Relaxed structures: MgS0.3125Se0.6875/CdS0.6875Te0.3125 on InP(001)

Each layer is strained to the substrate's lattice, and an alloy is one quasirandom cell.

A superlattice of the two layers (Cd24Mg24S27Se15Te6), relaxed in r2SCAN:
96
Lattice="8.3226 0 0 0 8.3226 0 0 0 36.2968" pbc="T T T"
Mg 0.031 4.173 0.71
Mg 4.13 4.175 0.705
Mg 0.063 8.298 0.719
Mg 4.097 8.3 0.719
Se 2.077 4.179 2.219
Se 6.245 4.179 2.163
S 2.075 8.298 2.161
Se 6.247 8.297 2.159
Mg 2.022 2.003 3.573
Mg 6.304 2.081 3.63
Mg 2.079 6.313 3.643
Mg 6.244 6.234 3.701
S 0.022 2.078 5.022
Se 4.142 2.08 5.024
S 0.02 6.241 5.029
S 4.141 6.239 5.028
Mg 0.07 4.16 6.401
Mg 0.004 8.321 6.369
Mg 4.159 8.26 6.426
Mg 4.094 4.22 6.46
S 2.067 4.169 7.876
Se 6.257 4.168 7.873
Se 2.066 8.313 7.89
Se 6.257 8.314 7.881
Mg 2.081 2.145 9.31
Mg 2.071 6.176 9.324
Mg 6.242 2.075 9.379
Mg 6.248 6.246 9.39
Se 0.022 2.068 10.859
Se 4.14 2.068 10.859
Se 0.02 6.252 10.861
Se 4.139 6.253 10.859
Mg 4.171 4.161 12.344
Mg 8.311 4.165 12.333
Mg 4.089 -0.001 12.41
Mg 0.073 8.315 12.398
Se 2.072 4.172 13.806
Se 6.251 8.31 13.848
Se 6.249 4.175 13.85
S 2.072 8.31 13.861
Mg 2.017 2.049 15.234
Mg 6.308 2.082 15.328
Mg 2.08 6.268 15.288
Mg 6.242 6.242 15.384
S 0.035 2.123 16.691
Se 4.128 2.123 16.687
S 0.034 6.206 16.673
S 4.127 6.2 16.669
Cd 0.116 0 18.103
Cd 4.028 8.263 18.156
Cd 0.012 4.174 18.272
Cd 4.161 4.221 18.324
S 2.071 4.185 19.805
S 6.258 4.186 19.806
S 2.06 8.308 19.753
Te 6.249 8.306 19.803
Cd 2.082 2.058 21.239
Cd 2.084 6.274 21.292
Cd 6.236 2.221 21.441
Cd 6.233 6.108 21.499
S 0.06 2.067 22.815
S 4.096 2.067 22.826
S 0.062 6.266 22.863
S 4.096 6.265 22.898
Cd 4.006 4.134 24.303
Cd 0.14 4.152 24.261
Cd 0.009 0.019 24.372
Cd 4.152 0.042 24.416
S 2.059 0.044 25.919
S 6.265 0.076 25.896
S 2.053 4.114 25.919
Te 6.256 4.126 25.94
Cd 2.076 6.227 27.324
Cd 1.964 2.096 27.491
Cd 6.23 6.434 27.496
Cd 6.401 1.933 27.686
S 0.079 2.111 29.259
Te 4.118 2.087 29.268
Te 0.049 6.221 29.252
Te 4.101 6.195 29.26
Cd 0.189 0.146 30.864
Cd 8.312 4.028 31.007
Cd 3.956 8.298 31.047
Cd 4.197 4.139 31.177
Te 6.283 0.018 32.556
S 2.048 4.125 32.579
S 6.295 4.121 32.625
S 2.016 0.022 32.654
Cd 2.076 2.097 34.141
Cd 2.055 6.211 34.072
Cd 6.264 6.125 34.226
Cd 6.244 2.173 34.295
S 4.115 6.226 35.63
S 0.047 2.084 35.714
S 4.114 2.086 35.7
S 0.047 6.224 35.666
